Relaxed crystal structures

TaNb2Be2 (P4/mbm), relaxed in r2SCAN:
{"group": "P4/mbm", "cell": {"a": 6.511, "c": 3.354}, "sites": [["Ta", "2a", 0, 0, 0], ["Nb", "4h", 0.1791, 0.6791, 0.5], ["Be", "4g", 0.3856, 0.8856, 0]]}

Nb2W (Fmmm), no spin, relaxed in r2SCAN:
{"group": "Fmmm", "cell": {"a": 3.232, "b": 4.617, "c": 13.814}, "sites": [["Nb", "8i", 0, 0, 0.3372], ["W", "4a", 0, 0, 0]]}

Ta4Nb5 (I4/mmm), relaxed in r2SCAN:
{"group": "I4/mmm", "cell": {"a": 9.91, "c": 3.303}, "sites": [["Ta", "8h", 0.3343, 0.3343, 0], ["Nb", "2a", 0, 0, 0], ["Nb", "8i", 0.3343, 0, 0]]}

TaNbV (Fmm2), relaxed in r2SCAN:
{"group": "Fmm2", "cell": {"a": 3.243, "b": 4.588, "c": 13.522}, "sites": [["Ta", "4a", 0, 0, 0], ["Nb", "4a", 0, 0, 0.3213], ["V", "4a", 0, 0, 0.6598]]}

Nb4V3 (Fmmm), no spin, relaxed in r2SCAN:
{"group": "Fmmm", "cell": {"a": 3.221, "b": 4.507, "c": 30.888}, "sites": [["V", "4a", 0, 0, 0], ["Nb", "8i", 0, 0, 0.1303], ["Nb", "8i", 0, 0, 0.29], ["V", "8i", 0, 0, 0.4395]]}
